Relaxed structures: Ag2InBSe4

In Ag2InBSe4, a fraction x of the Ag atoms was replaced by Au. Every composition used one cell of 8 atoms with 2 of these sites, and the atoms and the lattice relaxed.

Ag2InBSe4 (I-4), relaxed in PBEsol (VASP):
{"group": "I-4", "cell": {"a": 5.82, "c": 10.783}, "sites": [["Ag", "2a", 0, 0, 0], ["Ag", "2d", 0, 0.5, 0.75], ["B", "2c", 0, 0.5, 0.25], ["In", "2b", 0, 0, 0.5], ["Se", "8g", 0.207, 0.2881, 0.1433]]}

Ag2InBSe4 (I-4), relaxed in SCAN+rVV10 (VASP):
{"group": "I-4", "cell": {"a": 5.878, "c": 10.652}, "sites": [["Ag", "2a", 0, 0, 0], ["Ag", "2d", 0, 0.5, 0.75], ["B", "2c", 0, 0.5, 0.25], ["In", "2b", 0, 0, 0.5], ["Se", "8g", 0.2071, 0.2921, 0.1426]]}

AgAuInBSe4 (I-4), unstable to distortion according to a learned potential, relaxed in PBEsol (VASP):
{"group": "I-4", "cell": {"a": 5.808, "c": 10.779}, "sites": [["Ag", "2d", 0, 0.5, 0.75], ["Au", "2a", 0, 0, 0], ["B", "2c", 0, 0.5, 0.25], ["In", "2b", 0, 0, 0.5], ["Se", "8g", 0.2061, 0.2856, 0.1435]]}

AgAuInBSe4 (I-4), unstable to distortion according to a learned potential, relaxed in SCAN+rVV10 (VASP):
{"group": "I-4", "cell": {"a": 5.85, "c": 10.614}, "sites": [["Ag", "2d", 0, 0.5, 0.75], ["Au", "2a", 0, 0, 0], ["B", "2c", 0, 0.5, 0.25], ["In", "2b", 0, 0, 0.5], ["Se", "8g", 0.2047, 0.2877, 0.1422]]}

Au2InBSe4 (I-4), unstable to distortion according to a learned potential, relaxed in PBEsol (VASP):
{"group": "I-4", "cell": {"a": 5.728, "c": 11.028}, "sites": [["Au", "2a", 0, 0, 0], ["Au", "2d", 0, 0.5, 0.75], ["B", "2c", 0, 0.5, 0.25], ["In", "2b", 0, 0, 0.5], ["Se", "8g", 0.2068, 0.2829, 0.144]]}

Au2InBSe4 (I-4), unstable to distortion according to a learned potential, relaxed in SCAN+rVV10 (VASP):
{"group": "I-4", "cell": {"a": 5.717, "c": 10.992}, "sites": [["Au", "2a", 0, 0, 0], ["Au", "2d", 0, 0.5, 0.75], ["B", "2c", 0, 0.5, 0.25], ["In", "2b", 0, 0, 0.5], ["Se", "8g", 0.207, 0.2831, 0.1435]]}
